Relaxed surfaces of KSmTe2 (R-3m)

Miller indices refer to the conventional cell with roughly a = 4.5 Å, c = 24.3 Å. A slab's termination, or an adsorbate's site, needn't be the most stable one. Unless it was free, the lattice is the bulk crystal's, which may come from another functional.

A (10-14) slab (5 K, 5 Sm and 10 Te atoms), relaxed in r2SCAN+rVV10:
20
Lattice="4.5303 0 0 0 9.6489 0 0 0 29.048" pbc="T T F"
Te 0 5.948 7.692
K 2.265 3.246 7.783
Te 0 0.529 8.057
Sm 2.265 7.971 8.188
Sm 0 0.623 11.206
K 0 5.384 11.184
Te 2.265 8.053 11.193
Te 2.265 2.768 11.357
Te 0 0.523 14.364
Sm 2.265 2.697 14.524
K 2.265 7.522 14.524
Te 0 4.872 14.684
Te 2.265 2.627 17.691
Sm 0 4.772 17.842
K 0 0.011 17.864
Te 2.265 6.991 17.855
Sm 2.265 7.073 20.86
Te 0 4.866 20.991
K 2.265 2.149 21.266
Te 0 9.096 21.356

A (10-17) slab (12 K, 12 Sm and 24 Te atoms), relaxed in r2SCAN+rVV10:
48
Lattice="9.0606 0 0 -2.2652 12.2288 0 0 0 31.1675" pbc="T T F"
K 6.794 11.847 7.809
Te 0.016 9.574 8.651
Te 4.514 9.571 8.651
Te 0 5.415 9.415
Te 4.53 5.441 9.43
Sm 2.262 7.521 9.367
Sm 6.799 7.529 9.392
K 2.3 3.007 10.37
K 6.76 3.006 10.367
Te 0 0.472 11.163
Te 4.53 0.456 11.199
Sm 0.018 10.575 11.623
Sm 4.512 10.573 11.62
Te 2.263 8.424 12.233
Te 6.797 8.442 12.25
K -0.004 5.853 12.967
K 4.534 5.862 12.975
Te 6.795 3.374 13.848
Te 2.265 3.375 13.853
Sm -0.003 1.239 14.27
Sm 4.533 1.225 14.259
Te -0.009 11.326 14.693
Te 4.539 11.323 14.692
K 2.263 8.814 15.577
K 6.798 8.809 15.59
Te 0.009 6.296 16.475
Te 4.522 6.3 16.476
Sm 2.268 4.155 16.897
Sm 6.793 4.169 16.909
Te 0 2.018 17.315
Te 4.53 2.019 17.32
K 0.004 11.769 18.201
K 4.527 11.761 18.192
Te 2.264 9.18 18.917
Te 6.797 9.198 18.935
Sm -0.018 7.047 19.544
Sm 4.548 7.05 19.547
Te 2.265 4.921 20.005
Te 6.795 4.937 19.969
K -0.035 2.387 20.798
K 4.566 2.388 20.8
Te 4.53 12.181 21.738
Sm 2.261 10.094 21.776
Sm 6.799 10.102 21.8
Te 0 12.208 21.753
Te -0.016 8.048 22.517
Te 4.546 8.051 22.517
K 2.267 5.775 23.358

A (0001) slab (4 K, 4 Sm and 8 Te atoms), relaxed in r2SCAN+rVV10:
16
Lattice="4.5303 0 0 0 7.8468 0 0 0 31.7757" pbc="T T F"
K 0 0.005 8.16
Te 0 2.662 10.073
Te 2.265 6.496 10.09
Sm 2.265 1.335 11.812
Sm 0 5.208 11.859
Te 0 0.001 13.569
Te 2.265 3.922 13.601
K 0 2.591 15.893
K 2.265 6.563 15.883
Te 2.265 1.307 18.207
Te 0 5.233 18.174
Sm 2.265 3.947 19.916
Sm 0 7.819 19.963
Te 0 2.659 21.686
Te 2.265 6.493 21.703
K 2.265 1.303 23.616

A (21-34) slab (8 K, 8 Sm and 16 Te atoms), relaxed in r2SCAN+rVV10:
32
Lattice="8.5193 0 0 2.4091 11.7415 0 0 0 25.7763" pbc="T T F"
Te 3.182 8.017 7.584
K 9.763 11.163 7.605
Te 5.418 2.538 7.791
Sm 4.43 5.337 8.25
Te 1.734 0.453 9.166
K 8.434 3.467 9.24
Te 6.775 6.597 9.51
Sm 5.171 9.358 9.497
K 9.797 7.686 10.542
Sm 4.222 1.715 10.55
Te 7.878 10.577 10.614
Te 2.946 4.639 10.751
K 8.526 0.041 12.112
Te 6.667 2.96 12.264
Sm 5.468 5.8 12.297
Te 4.116 8.704 12.251
Te 3.057 1.163 13.512
Te 8.017 7.16 13.526
Sm 6.665 10.065 13.48
K 1.197 4.082 13.665
Te 9.187 11.225 15.025
Sm 5.502 2.408 15.226
Te 4.255 5.287 15.162
K 2.336 8.178 15.235
Sm 6.962 6.506 16.28
Te 5.358 9.267 16.267
K 1.289 0.656 16.536
Te 7.99 3.669 16.61
Sm 7.703 10.527 17.526
Te 4.306 1.584 17.985
K 2.37 4.701 18.171
Te 8.951 7.847 18.193

A (10-14) slab (7 K, 7 Sm and 14 Te atoms), relaxed in r2SCAN+rVV10 with the first 6 atoms held:
28
Lattice="4.5303 0 0 0 9.6489 0 0 0 35.6415" pbc="T T F"
Te 0 4.876 14.675
Te 2.265 2.646 17.67
K 0 0 17.821
Sm 0 4.824 17.821
Te 2.265 7.003 17.971
Te 0 4.773 20.967
Te 0 5.92 7.714
K 2.265 3.218 7.781
Te 0 0.5 8.065
Sm 2.265 7.943 8.211
Sm 0 0.606 11.208
K 0 5.371 11.191
Te 2.265 8.036 11.218
Te 2.265 2.754 11.352
Te 0 0.526 14.365
Sm 2.265 2.7 14.517
K 2.265 7.523 14.586
K 2.265 2.126 21.056
Sm 2.265 6.949 21.125
Te 0 9.123 21.277
Te 2.265 6.895 24.29
Te 2.265 1.613 24.424
Sm 0 9.043 24.433
K 0 4.278 24.451
Sm 2.265 1.706 27.431
Te 0 9.149 27.577
Te 0 3.729 27.928
K 2.265 6.431 27.86
